Relaxed structures from a DFT study of an O vacancy near the interface of amorphous SiO2 on amorphous InGaZnO4

They can include metastable forms and reference structures, such as a clean host or a free molecule. Learned potentials proposed many of the starting structures, and made any amorphous part.

A reaction's end (Ga20H2In20O149Si35Zn20), relaxed in r2SCAN:
246
Lattice="11 0 0 0 11 0 0 0 26.3236" pbc="T T T"
O 4.792 10.332 0.017
Si 9.324 10.115 0.121
O 7.635 9.992 0.199
O 6.765 1.92 0.38
O 9.776 0.581 0.475
O 4.689 3.756 0.531
O 1.525 7.544 0.509
Zn 8.866 2.189 0.606
Ga 6.299 0.195 0.735
Zn 0.44 5.848 0.656
O 2.207 2.584 0.773
O 2.159 10.522 0.815
In 5.367 5.814 0.86
O 9.523 6.066 1.025
O 6.592 7.499 1.121
O 9.991 9.052 1.179
In 8.572 7.614 1.886
Ga 0.897 8.73 1.933
Zn 2.973 3.939 2.041
In 1.914 1.049 2.215
O 9.038 3.26 2.196
O 1.043 4.771 2.238
O 6.046 10.808 2.49
O 4.299 5.421 2.649
Zn 4.613 9.398 2.714
O 2.708 8.481 2.831
Ga 10.675 3.636 2.891
O 10.963 7.495 3.108
O 0.735 10.272 3.132
O 5.993 2.855 3.157
O 0.446 2.039 3.338
O 3.513 10.95 3.355
Zn 7.852 2.503 3.482
O 3.135 2.563 3.472
Zn 3.652 7.007 3.736
O 8.137 8.559 3.678
Ga 5.547 4.527 3.771
O 7.005 5.641 3.923
Zn 7.396 10.306 3.865
In 5.036 1.227 4.025
Zn 0.77 5.926 3.963
O 8.55 0.838 4.231
Ga 2.239 9.861 4.161
O 5.125 8.229 4.261
O 10.341 4.534 4.532
In 10.634 0.62 4.657
In 9.936 8.187 4.795
O 2.424 6.138 4.931
Zn 6.816 7.409 4.888
Ga 2.548 2.214 5.194
O 6.16 10.894 5.285
O 1.738 0.565 5.407
O 4.76 4.578 5.441
In 8.373 4.941 5.403
O 7.276 3.141 5.573
O 2.625 9.011 5.71
O 10.544 9.851 5.769
O 4.25 1.893 5.934
O 8.582 6.963 5.86
Zn 5.028 9.317 5.973
O 0.185 6.994 6.092
O 10.102 1.857 6.318
O 1.858 3.565 6.292
Ga 3.156 4.984 6.282
In 7.919 1.232 6.363
Zn 10.855 3.654 6.353
Ga 1.884 7.526 6.518
Ga 5.62 3.494 6.73
O 6.205 7.933 6.942
O 9.435 4.771 7.3
In 1.982 10.481 7.265
O 3.006 6.386 7.442
Ga 9.996 6.62 7.504
O 8.142 10.499 7.496
O 6.129 1.818 7.612
O 6.588 4.898 7.65
Zn 10.017 9.832 7.649
O 4.229 10.132 7.567
Ga 4.5 0.951 7.678
O 4.002 3.906 7.903
Ga 7.508 8.813 7.899
O 2.734 1.261 8.215
O 1.552 8.606 8.181
O 9.212 8.116 8.283
Zn 10.354 1.656 8.354
Ga 2.386 3.04 8.442
Zn 5.646 6.581 8.351
O 8.483 2.212 8.452
O 0.305 10.989 8.476
Ga 7.943 4.013 8.613
O 0.546 3.25 8.745
O 0.351 6.147 8.776
Ga 6.822 1.438 9.397
In 2.272 6.948 9.399
O 4.345 7.593 9.475
O 6.83 9.038 9.613
O 5.024 0.682 9.675
Ga 10.753 4.671 9.658
In 4.752 9.574 9.739
Zn 4.83 4.088 9.848
O 6.61 3.267 9.929
O 8.921 4.896 9.93
Zn 0.898 9.618 9.988
O 3.117 3.026 10.242
O 6.246 6.038 10.43
O 3.438 5.545 10.587
O 2.822 10.075 10.701
O 7.649 0.656 10.841
In 3.1 1.091 10.912
In 8.328 9.595 10.933
O 10.28 10.285 10.857
O 1.368 7.965 11.106
Ga 7.895 5.812 11.232
O 0.493 4.955 11.332
Ga 4.754 6.692 11.317
O 9.725 2.493 11.402
Zn 2.324 4.247 11.523
O 8.925 7.273 11.679
Ga 10.523 0.867 11.809
In 7.701 2.608 11.819
O 1.227 1.565 11.898
O 4.757 8.471 12.002
O 5.687 2.469 12.368
In 0.124 6.88 12.378
Zn 10.49 3.835 12.6
O 7.598 4.601 12.593
In 2.678 8.881 12.697
O 7.546 9.466 12.866
O 3.559 1.05 12.995
O 4.551 5.667 13.073
O 9.876 0.036 13.409
O 2.421 4.113 13.449
O 2.176 6.804 13.437
Si 5.038 1.497 13.53
Ga 5.736 9.146 13.515
Zn 8.481 7.864 13.563
O 5.866 0.101 13.706
O 10.224 5.489 13.679
O 10.373 8.371 13.707
O 1.334 10.141 13.669
Zn 7.854 0.18 13.831
In 1.849 1.986 13.91
In 5.932 4.169 13.902
Si 3.11 5.55 13.912
O 8.155 2.107 14.022
O 10.8 2.663 14.1
Si 10.817 9.875 14.117
O 6.613 7.672 14.373
O 4.044 9.055 14.452
O 4.944 2.518 14.759
Si 9.427 2.549 14.961
Si 9.759 5.459 15.229
O 8.63 6.633 15.444
O 3.484 5.47 15.494
O 9.111 4.022 15.571
O 6.364 5.226 15.554
Si 6.972 6.678 15.623
O 10.421 10.037 15.703
O 1.887 1.804 15.887
Si 3.97 9.486 16.026
O 9.648 1.53 16.19
O 0.03 5.748 16.173
O 2.612 10.281 16.341
O 5.341 10.314 16.255
O 7.871 10.659 16.257
Si 9.456 10.981 16.583
Si 2.303 0.747 16.991
Si 3.629 4.983 17.046
O 6.588 7.38 17.027
Si 6.498 0.007 17.11
O 4.083 8.267 17.07
O 6.229 1.595 17.187
O 4.388 3.589 17.246
O 2.105 4.876 17.604
Si 0.643 5.559 17.646
O 3.672 1.115 17.762
Si 4.857 2.19 17.868
Si 5.205 7.428 17.882
O 4.49 5.989 17.998
O 1.168 0.648 18.141
O 9.714 10.79 18.156
O 0.77 7.048 18.289
O 10.648 4.64 18.539
O 6.571 10.441 18.628
Si 10.811 0.657 18.992
O 10.168 2.124 19.214
H 5.152 2.226 19.297
O 5.681 8.076 19.304
H 5.917 4.115 19.647
O 2.765 8.145 19.734
Si 10.476 3.602 19.764
Si 1.339 7.379 19.757
Si 5.918 9.604 19.846
O 3.33 3.887 20.275
O 4.429 10.094 20.284
O 0.059 10.982 20.426
O 1.555 5.975 20.505
O 0.828 3.494 20.642
O 0.317 8.343 20.567
O 9.266 4.131 20.729
Si 4.88 4.21 20.66
Si 3.393 9.042 20.937
Si 2.015 4.513 20.991
O 4.796 5.791 20.997
O 6.781 9.773 21.201
Si 0.606 9.763 21.314
O 2.194 9.88 21.612
O 5.229 3.296 21.961
O 4.085 8.065 22.054
Si 8.961 4.015 22.309
Si 4.946 6.713 22.282
O 6.516 7.028 22.434
O 7.742 3.008 22.59
O 2.232 4.695 22.585
O 6.123 0.916 22.709
O 10.884 9.818 22.739
Si 6.8 10.431 22.709
Si 6.241 2.508 22.94
O 8.936 8.085 22.852
O 10.316 3.545 23.046
O 8.576 5.456 23.021
O 8.385 10.665 23.03
Si 7.891 6.932 23.236
Si 9.464 9.528 23.406
O 4.452 5.809 23.566
O 6.148 9.478 23.823
Si 2.979 5.166 23.922
O 5.843 2.893 24.471
Si 10.64 3.497 24.635
O 2.274 6.447 24.659
O 2.985 3.824 24.848
O 7.607 6.98 24.842
O 0.801 2.407 24.88
O 9.698 9.497 24.994
O 2.819 9.167 25.071
O 3.066 1.022 25.151
O 10.943 4.985 25.244
O 9.187 3.203 25.333
Si 2.313 2.46 25.478
In 8.732 5.308 25.639
In 6.17 8.515 25.615
Si 2.709 7.644 25.68
Si 3.185 10.549 25.891
Si 5.994 3.234 26.049
O 4.259 7.321 26.16
O 6.903 4.587 26.273

A reaction's end (Ga20H2In20O149Si35Zn20), relaxed in HSE06:
246
Lattice="11 0 0 0 11 0 0 0 26.3236" pbc="T T T"
O 4.739 10.278 0.043
Si 9.303 10.048 0.074
O 7.612 9.935 0.165
O 6.686 1.87 0.297
O 9.728 0.531 0.356
O 4.646 3.749 0.499
O 1.578 7.443 0.501
Zn 8.823 2.137 0.552
Zn 0.443 5.775 0.573
Ga 6.266 0.142 0.69
O 2.19 2.462 0.708
O 2.102 10.398 0.802
In 5.424 5.756 0.913
O 9.536 6.033 0.958
O 6.676 7.411 1.121
O 10.006 9.041 1.161
In 8.648 7.581 1.872
Ga 0.955 8.715 1.886
Zn 3.008 3.848 1.957
In 1.904 0.98 2.189
O 9.051 3.199 2.151
O 1.056 4.707 2.177
O 6.063 10.791 2.462
O 4.329 5.377 2.664
Zn 4.633 9.38 2.72
Ga 10.686 3.59 2.844
O 2.729 8.448 2.833
O 10.982 7.473 3.069
O 0.755 10.236 3.121
O 6.001 2.828 3.185
O 0.432 1.984 3.285
O 3.514 10.922 3.328
O 3.126 2.516 3.428
Zn 7.862 2.48 3.449
O 8.181 8.555 3.638
Zn 3.677 6.975 3.739
Ga 5.559 4.496 3.803
Zn 7.418 10.303 3.847
O 7.02 5.602 3.916
Zn 0.819 5.892 3.878
In 5.033 1.192 4.003
Ga 2.249 9.833 4.15
O 8.557 0.844 4.249
O 5.149 8.205 4.26
O 10.36 4.516 4.476
In 10.645 0.619 4.653
Zn 6.854 7.401 4.832
In 9.972 8.168 4.76
O 2.423 6.142 4.937
Ga 2.563 2.207 5.168
O 6.158 10.879 5.254
O 1.745 0.562 5.384
In 8.424 4.949 5.364
O 4.763 4.583 5.463
O 7.298 3.183 5.601
O 2.646 9.018 5.712
O 10.561 9.839 5.715
O 8.598 6.963 5.806
O 4.262 1.883 5.891
Zn 5.06 9.313 5.978
O 0.197 7.028 6.108
O 1.868 3.57 6.235
O 10.116 1.873 6.303
Zn 10.88 3.667 6.319
Ga 3.15 4.984 6.294
In 7.938 1.275 6.361
Ga 1.901 7.536 6.524
Ga 5.655 3.544 6.751
O 6.234 7.965 6.975
In 2.002 10.499 7.245
O 9.457 4.802 7.277
O 8.189 10.532 7.442
O 3.001 6.389 7.458
Ga 10.02 6.64 7.507
Ga 4.502 0.993 7.633
O 6.129 1.854 7.611
Zn 10.051 9.834 7.592
O 4.257 10.17 7.57
O 6.585 4.929 7.699
O 3.988 3.897 7.905
Ga 7.529 8.877 7.889
O 2.744 1.277 8.153
O 1.603 8.64 8.189
Zn 10.367 1.672 8.335
O 9.216 8.138 8.251
O 8.487 2.249 8.446
Zn 5.708 6.66 8.416
O 0.32 10.995 8.442
Ga 2.399 3.023 8.483
Ga 7.974 4.05 8.6
O 0.568 3.271 8.75
O 0.368 6.183 8.791
Ga 6.799 1.516 9.411
In 2.297 6.992 9.413
O 4.354 7.676 9.533
O 6.849 9.167 9.593
O 5.024 0.746 9.692
Ga 10.793 4.698 9.667
In 4.745 9.659 9.71
Zn 4.83 4.114 9.826
O 6.625 3.333 9.939
O 8.956 4.909 9.926
Zn 0.945 9.676 10.002
O 3.128 3.027 10.269
O 6.305 6.182 10.445
O 3.511 5.58 10.575
O 7.673 0.762 10.841
O 2.869 10.161 10.789
In 8.358 9.733 10.882
O 10.32 10.384 10.851
In 3.201 1.151 11.075
O 1.407 8.022 11.115
Ga 7.948 5.868 11.213
O 0.55 4.993 11.329
Ga 4.786 6.768 11.339
O 9.798 2.53 11.453
Zn 2.384 4.305 11.531
O 9.003 7.293 11.668
In 7.763 2.694 11.813
Ga 10.623 0.922 11.861
O 1.321 1.598 12.044
O 4.736 8.504 12.13
O 5.752 2.524 12.387
In 0.142 6.929 12.355
Zn 10.601 3.854 12.635
O 7.62 4.666 12.574
In 2.701 8.944 12.79
O 7.57 9.514 12.783
O 3.651 1.185 13.145
O 4.584 5.732 13.086
O 9.958 0.065 13.412
O 2.213 6.885 13.422
O 2.473 4.196 13.461
Zn 8.516 7.937 13.512
Si 5.17 1.586 13.605
Ga 5.766 9.244 13.562
O 5.974 0.172 13.711
Zn 7.945 0.233 13.693
O 10.257 5.516 13.654
O 10.404 8.402 13.702
In 6.002 4.276 13.909
Si 3.14 5.639 13.911
O 1.37 10.125 13.855
O 8.271 2.114 14.004
In 1.942 2.106 14.057
O 10.896 2.715 14.179
Si 10.817 9.888 14.182
O 6.708 7.834 14.432
O 4.132 9.337 14.598
O 5.203 2.602 14.832
Si 9.495 2.562 14.988
Si 9.774 5.462 15.193
O 8.692 6.664 15.43
O 9.087 4.04 15.527
O 6.371 5.379 15.53
O 3.446 5.617 15.496
Si 7.051 6.788 15.64
O 10.216 10.027 15.703
O 2.194 2.116 16.027
O 0.059 5.65 16.134
O 9.76 1.57 16.231
Si 4.105 9.859 16.151
O 5.341 10.88 16.375
O 2.76 10.621 16.596
O 7.841 10.952 16.644
Si 9.462 0.052 16.703
Si 3.608 5.174 17.046
O 6.706 7.459 17.061
Si 2.481 1.109 17.222
O 4.445 3.826 17.238
O 4.346 8.642 17.167
Si 6.46 0.355 17.421
Si 0.57 5.479 17.641
O 2.111 5.005 17.657
O 6.271 1.924 17.808
O 4.438 6.243 17.93
Si 5.318 7.581 17.882
H 7.416 4.565 17.972
O 1.224 1.034 18.229
O 3.723 1.536 18.193
O 9.961 10.74 18.197
Si 4.882 2.673 18.272
O 0.465 6.955 18.302
O 10.618 4.454 18.465
H 7.505 4.883 18.64
O 6.393 10.554 18.82
Si 10.926 0.692 19.083
O 10.029 2.011 19.369
O 5.793 8.062 19.361
O 2.525 8.073 19.58
Si 1.086 7.34 19.725
Si 10.346 3.533 19.763
Si 5.841 9.576 19.96
O 4.304 9.869 20.388
Si 4.718 3.721 20.454
O 3.124 3.999 20.467
O 0.107 8.351 20.516
O 0.348 10.975 20.459
O 1.302 5.986 20.565
O 0.666 3.464 20.676
O 9.136 4.119 20.69
O 5.334 5.221 20.74
Si 3.293 8.71 20.861
Si 1.762 4.543 21.096
Si 0.601 9.659 21.344
O 6.709 9.752 21.296
O 4.027 7.489 21.647
O 5.083 2.834 21.775
O 2.155 9.434 21.754
Si 5.023 6.252 21.954
Si 8.842 3.932 22.268
O 6.459 6.852 22.361
O 7.584 2.962 22.503
O 1.868 4.69 22.693
O 10.796 9.784 22.716
O 8.86 7.995 22.816
Si 6.739 10.319 22.821
O 6.075 0.784 22.946
Si 6.129 2.385 22.917
O 10.178 3.399 22.994
O 8.534 5.363 23.017
O 8.317 10.557 23.135
O 4.369 5.411 23.206
Si 7.821 6.827 23.185
Si 9.411 9.414 23.407
O 6.071 9.296 23.848
Si 2.931 4.991 23.852
O 5.749 2.932 24.405
Si 10.576 3.429 24.566
O 2.966 3.626 24.739
O 2.444 6.288 24.708
O 0.723 2.327 24.836
O 7.547 6.877 24.791
O 9.675 9.333 24.989
O 2.961 0.867 25.101
O 2.841 9.036 25.07
O 10.908 4.916 25.157
O 9.138 3.176 25.305
Si 2.241 2.32 25.412
In 8.703 5.258 25.607
In 6.193 8.402 25.64
Si 2.781 7.526 25.698
Si 3.145 10.431 25.883
Si 5.931 3.204 25.994
O 4.33 7.249 26.197
O 6.877 4.521 26.26

A reaction's end (Ga20H2In20O149Si35Zn20), relaxed in HSE06:
246
Lattice="11 0 0 0 11 0 0 0 26.3236" pbc="T T T"
Si 9.315 10.112 0.101
O 7.628 9.987 0.194
O 9.761 0.578 0.433
O 6.751 1.923 0.378
O 4.688 3.767 0.513
O 1.527 7.557 0.515
Zn 8.861 2.189 0.573
Ga 6.286 0.195 0.717
Zn 0.418 5.868 0.655
O 2.208 2.577 0.763
In 5.349 5.812 0.845
O 2.199 10.542 0.819
O 9.501 6.089 1.025
O 6.59 7.483 1.076
O 9.981 9.06 1.167
In 8.548 7.647 1.846
Ga 0.901 8.727 1.946
Zn 2.955 3.934 2.042
In 1.917 1.05 2.213
O 9.04 3.243 2.179
O 1.022 4.766 2.228
O 6.024 10.803 2.47
O 4.301 5.418 2.642
Zn 4.593 9.408 2.741
O 2.706 8.488 2.846
Ga 10.668 3.623 2.884
O 10.973 7.5 3.111
O 0.741 10.277 3.112
O 5.974 2.843 3.182
O 0.429 2.021 3.316
O 3.5 10.957 3.384
Zn 7.839 2.505 3.458
O 3.108 2.556 3.47
O 8.131 8.562 3.643
Zn 3.64 7.004 3.744
Ga 5.527 4.517 3.779
Zn 7.392 10.317 3.844
O 6.987 5.614 3.931
In 5.025 1.218 4.033
Zn 0.762 5.916 3.955
O 8.537 0.852 4.229
Ga 2.218 9.868 4.171
O 5.118 8.223 4.273
O 10.327 4.523 4.52
In 10.617 0.626 4.645
In 9.916 8.17 4.772
O 2.411 6.135 4.937
Zn 6.815 7.399 4.856
Ga 2.535 2.198 5.193
O 6.156 10.895 5.269
O 1.709 0.559 5.409
O 4.737 4.566 5.447
In 8.374 4.942 5.39
O 7.272 3.158 5.59
O 2.585 9.014 5.718
O 10.502 9.848 5.711
O 8.566 6.958 5.819
O 4.232 1.876 5.921
Zn 5.051 9.319 5.982
O 0.166 7.009 6.095
O 10.084 1.855 6.309
O 1.844 3.558 6.274
Zn 10.842 3.651 6.348
Ga 3.133 4.974 6.287
In 7.91 1.248 6.355
Ga 1.866 7.524 6.525
Ga 5.618 3.51 6.736
O 6.216 7.95 6.967
O 9.422 4.79 7.289
In 1.975 10.477 7.268
O 2.963 6.37 7.45
Ga 9.996 6.622 7.507
O 8.142 10.518 7.471
O 6.107 1.828 7.604
Zn 10.011 9.834 7.595
O 4.221 10.14 7.561
Ga 4.482 0.959 7.663
O 6.567 4.897 7.674
O 3.974 3.887 7.899
Ga 7.511 8.845 7.904
O 2.717 1.255 8.187
O 9.204 8.123 8.25
O 1.558 8.609 8.193
Zn 10.337 1.65 8.345
O 8.462 2.223 8.444
Ga 2.367 3.02 8.448
Zn 5.683 6.608 8.384
O 0.288 10.974 8.457
Ga 7.933 4.018 8.612
O 0.533 3.253 8.737
O 0.342 6.156 8.787
Ga 6.788 1.467 9.39
In 2.274 6.953 9.403
O 4.338 7.608 9.486
O 6.828 9.09 9.612
O 5.004 0.689 9.665
Ga 10.754 4.675 9.659
In 4.733 9.588 9.713
Zn 4.8 4.066 9.828
O 6.593 3.282 9.934
O 8.923 4.877 9.929
Zn 0.887 9.614 9.997
O 3.089 3.003 10.245
O 6.278 6.097 10.435
O 3.462 5.541 10.574
O 2.829 10.083 10.712
O 7.631 0.695 10.822
In 8.305 9.674 10.93
O 10.268 10.306 10.865
In 3.107 1.085 10.955
O 1.374 7.952 11.117
Ga 7.911 5.805 11.232
O 0.495 4.948 11.332
Ga 4.766 6.696 11.315
O 9.734 2.472 11.438
Zn 2.333 4.262 11.52
O 8.959 7.236 11.697
In 7.713 2.609 11.821
Ga 10.543 0.859 11.857
O 1.245 1.544 11.946
O 4.745 8.456 12.028
O 5.713 2.46 12.378
In 0.117 6.873 12.381
Zn 10.506 3.825 12.614
O 7.595 4.59 12.581
In 2.683 8.851 12.712
O 7.544 9.473 12.848
O 3.581 1.082 13.019
O 4.562 5.656 13.071
O 9.892 0.01 13.435
O 2.441 4.112 13.447
O 2.193 6.792 13.436
Si 5.068 1.503 13.543
Zn 8.488 7.872 13.545
Ga 5.74 9.144 13.52
O 5.878 0.099 13.72
O 10.248 5.475 13.694
O 10.378 8.352 13.723
O 1.344 10.091 13.686
Zn 7.864 0.17 13.873
In 1.877 2.015 13.936
In 5.95 4.176 13.9
Si 3.127 5.545 13.914
O 8.189 2.094 14.027
O 10.825 2.655 14.118
Si 10.829 9.847 14.14
O 6.648 7.697 14.394
O 4.061 9.061 14.467
O 4.994 2.529 14.763
Si 9.45 2.537 14.972
Si 9.776 5.447 15.238
O 6.378 5.243 15.536
O 3.495 5.459 15.494
O 8.651 6.617 15.451
O 9.133 4.008 15.58
Si 7.001 6.682 15.628
O 10.421 10.014 15.722
O 1.919 1.781 15.897
Si 3.994 9.484 16.04
O 9.672 1.516 16.197
O 0.041 5.742 16.184
O 5.354 10.324 16.273
O 7.879 10.673 16.278
O 2.635 10.266 16.37
Si 9.469 10.972 16.598
Si 2.321 0.733 17.008
Si 3.641 4.986 17.047
O 6.623 7.368 17.039
Si 6.506 0.015 17.132
O 4.12 8.258 17.068
O 6.232 1.599 17.221
O 4.38 3.583 17.253
O 2.121 4.903 17.609
Si 0.651 5.561 17.655
O 3.68 1.111 17.785
Si 4.856 2.193 17.888
Si 5.237 7.418 17.881
O 4.52 5.982 17.988
O 1.179 0.637 18.147
O 9.729 10.782 18.168
O 0.753 7.048 18.302
O 10.667 4.627 18.539
O 6.58 10.438 18.642
Si 10.827 0.648 18.999
O 10.189 2.114 19.215
H 5.141 2.237 19.318
O 5.699 8.07 19.303
H 5.908 4.104 19.645
O 2.754 8.143 19.735
Si 10.484 3.593 19.762
Si 1.331 7.378 19.764
Si 5.924 9.595 19.849
O 3.324 3.889 20.298
O 4.433 10.075 20.284
O 0.077 10.978 20.432
O 1.552 5.974 20.504
O 0.317 8.341 20.579
O 0.826 3.496 20.653
O 9.261 4.112 20.71
Si 4.878 4.197 20.666
Si 3.392 9.032 20.935
Si 2.008 4.518 21.002
O 4.816 5.776 21.004
O 6.784 9.772 21.2
Si 0.615 9.759 21.322
O 2.201 9.872 21.617
O 5.231 3.277 21.957
O 4.078 8.05 22.045
Si 8.954 4.016 22.289
Si 4.942 6.705 22.282
O 6.504 7.036 22.445
O 7.742 3.008 22.58
O 2.214 4.714 22.591
O 6.136 0.911 22.712
O 10.89 9.814 22.743
Si 6.811 10.43 22.704
O 8.935 8.085 22.829
Si 6.247 2.502 22.936
O 10.306 3.559 23.036
O 8.567 5.462 22.967
O 8.395 10.662 23.016
Si 7.895 6.929 23.214
Si 9.465 9.52 23.393
O 4.436 5.812 23.563
O 6.167 9.478 23.818
Si 2.966 5.175 23.926
O 5.852 2.89 24.465
Si 10.625 3.525 24.623
O 2.269 6.453 24.671
O 2.971 3.83 24.843
O 7.626 6.971 24.82
O 0.782 2.437 24.884
O 9.68 9.478 24.982
O 3.038 1.029 25.125
O 2.807 9.175 25.072
O 10.914 5.011 25.235
O 9.176 3.232 25.32
Si 2.298 2.467 25.47
In 8.718 5.319 25.649
In 6.174 8.511 25.593
Si 2.705 7.656 25.682
Si 3.188 10.564 25.873
Si 5.992 3.238 26.04
O 4.253 7.328 26.155
O 6.892 4.593 26.266
O 4.798 10.352 26.287
